Relaxed structures: I41/amd Sn(101) on Ia-3 Dy2O3(110)

4 cells of Sn(101) on 1 of Dy2O3(110), with [1-3-1] along [1-1-1]; the film is strained by +4.1% and −2.3% in the plane and −0.5% along its normal. The learned potential PET-MAD placed the film on the substrate, for up to three pairs of terminations. DFT then relaxed up to 6 Å on each side of the interface, with the rest of the substrate held and the rest of the film rigid, and the same atoms of each slab alone.

The strained slab of I41/amd Sn(101) alone (Sn40), relaxed in r2SCAN+rVV10:
40
Lattice="9.1537 0 0 -3.0512 8.6302 0 0 0 25.6" pbc="T T F"
Sn 2.212 4.211 6.999
Sn 6.059 6.478 7.207
Sn 3.84 0.038 7.302
Sn 7.614 2.185 7.316
Sn 0.937 0.525 7.793
Sn 4.715 2.758 7.815
Sn -0.605 4.879 7.85
Sn 3.152 6.854 7.84
Sn 7.003 0.494 9.739
Sn 1.717 2.766 9.699
Sn 5.545 4.909 9.776
Sn 0.192 7.042 9.795
Sn 4.209 1.268 10.494
Sn -1.112 3.36 10.492
Sn 2.708 5.561 10.549
Sn -2.634 7.753 10.481
Sn 1.227 1.259 12.487
Sn 5.041 3.416 12.487
Sn -0.299 5.574 12.487
Sn 3.515 7.731 12.487
Sn 7.532 1.881 13.315
Sn 2.192 4.039 13.315
Sn 6.006 6.196 13.315
Sn 0.666 8.354 13.315
Sn 4.563 1.896 15.294
Sn -0.777 4.053 15.294
Sn 3.037 6.211 15.294
Sn -2.303 8.369 15.294
Sn 7.066 0.369 16.1
Sn 1.726 2.527 16.1
Sn 5.54 4.684 16.1
Sn 0.2 6.842 16.1
Sn 4.083 0.496 18.003
Sn 7.897 2.654 18.003
Sn 2.557 4.811 18.003
Sn 6.371 6.969 18.003
Sn 1.205 1.05 18.719
Sn 5.019 3.207 18.719
Sn -0.32 5.365 18.719
Sn 3.494 7.522 18.719

The interface (Dy40O60Sn40), relaxed in r2SCAN+rVV10:
140
Lattice="9.1537 0 0 -3.0512 8.6302 0 0 0 44.8" pbc="T T F"
O 3.824 2.335 6.837
O 0.855 4.252 6.775
Dy 4.31 0.214 6.962
O 6.643 5.915 6.993
O 2.444 6.97 7.034
Dy 1.538 2.22 7.142
Dy 4.603 6.518 7.171
O -0.663 1.954 7.345
Dy -1.241 4.162 7.32
O 2.265 0.017 7.384
Dy 1.72 5.336 8.487
O 5.244 7.819 8.725
O 5.243 0.812 8.786
O 4.033 5.219 8.764
Dy -1.712 7.254 8.8
Dy 4.401 2.991 8.876
O 6.592 3.377 9.021
O -0.466 5.39 9.022
Dy 7.465 1.255 9.127
O 2.08 3.1 9.061
O -0.734 8.53 10.437
O 2.052 6.427 10.512
Dy 4.372 6.618 10.556
O -0.462 2.306 10.701
Dy 4.572 0 10.789
Dy -1.512 4.323 10.776
O 6.577 6.33 10.84
Dy 1.731 2.022 11.004
O 4.048 2.21 11.004
O 6.841 0.073 11.099
Dy -1.329 7.412 12.401
O 6.577 3.229 12.477
O 4.048 5.572 12.487
Dy 7.825 1.357 12.642
O -0.475 5.248 12.565
Dy 1.722 5.672 12.642
O 2.054 3.459 12.719
O 0.852 0.805 12.807
O 0.852 7.831 12.796
Dy 4.38 3.375 12.883
O 3.904 8.624 14.191
Dy 7.432 4.454 14.27
O -2.324 6.708 14.279
O 3.779 1.839 14.422
Dy 1.526 2.158 14.51
Dy 4.577 6.473 14.51
O -0.727 2.476 14.599
O 2.324 6.237 14.742
O 5.25 4.321 14.83
Dy 1.722 8.491 14.751
Dy 7.825 0.94 16.138
O 2.199 3.51 16.214
O -0.852 5.114 16.224
O 0.997 0.856 16.302
Dy 4.38 2.958 16.379
Dy -1.722 7.273 16.379
O 5.628 1.086 16.544
O 5.106 7.374 16.534
O 0.475 7.698 16.456
Dy 1.329 5.533 16.62
O 5.375 4.233 17.928
O 8.157 2.112 18.016
Dy 1.329 2.297 18.007
Dy 4.577 0 18.247
Dy -1.526 4.315 18.247
O 2.577 6.612 18.159
O 3.526 2.018 18.336
Dy 4.774 6.334 18.488
O -2.054 6.518 18.479
O 0.727 4.397 18.567
Dy 4.78 3.115 19.881
O 0.468 7.541 19.932
O 5.639 0.943 20.01
O 0.998 1.266 19.976
Dy 7.821 1.375 20.132
Dy 1.732 5.672 20.104
O 3.897 5.127 20.229
O 5.13 7.79 20.155
O 6.974 3.545 20.323
Dy -1.727 7.694 20.328
Dy 4.41 0.136 21.712
O 3.749 2.37 21.726
O 0.88 4.328 21.731
O 6.893 6.167 21.912
Dy 1.528 2.162 21.98
Dy 4.587 6.473 21.996
O 2.342 6.794 22.029
O 2.217 0.021 22.341
O 8.43 1.964 22.255
Dy -1.306 4.183 22.341
O 4.033 4.936 23.393
O 5.43 0.901 23.458
Dy 1.858 5.259 23.548
O 5.355 7.89 23.515
Dy -1.742 7.325 23.728
Dy 4.382 2.875 23.815
Dy 7.419 1.104 24.013
O 2.074 3.001 24.012
O -0.388 5.57 24.013
O 6.652 3.333 24.072
Sn 1.645 2.939 26.131
Sn 2.593 7.33 26.148
Sn 6.714 3.634 26.239
Sn -0.18 5.501 26.241
Sn 3.751 0.88 26.849
Sn -1.899 7.981 26.902
Sn 3.987 4.794 27.033
Sn 7.66 0.866 27.256
Sn 5.772 6.341 28.926
Sn 1.479 6.641 28.91
Sn 5.066 2.197 29.136
Sn 0.494 2.271 29.137
Sn -0.843 8.389 29.694
Sn 2.801 4.119 29.799
Sn 7.411 4.065 29.906
Sn 3.747 8.335 29.883
Sn 3.966 1.256 31.764
Sn 8.543 1.256 31.764
Sn 0.152 5.571 31.764
Sn 4.729 5.571 31.764
Sn 1.688 3.092 32.591
Sn 6.265 3.092 32.591
Sn -2.126 7.407 32.591
Sn 2.451 7.407 32.591
Sn 2.692 0.298 34.57
Sn 7.269 0.298 34.57
Sn -1.122 4.613 34.57
Sn 3.455 4.613 34.57
Sn 0.418 2.149 35.377
Sn 4.995 2.149 35.377
Sn 1.181 6.464 35.377
Sn 5.758 6.464 35.377
Sn 2.295 3.694 37.28
Sn 6.872 3.694 37.28
Sn -1.519 8.009 37.28
Sn 3.058 8.009 37.28
Sn 3.776 1.166 37.996
Sn 8.353 1.166 37.996
Sn -0.038 5.481 37.996
Sn 4.539 5.481 37.996
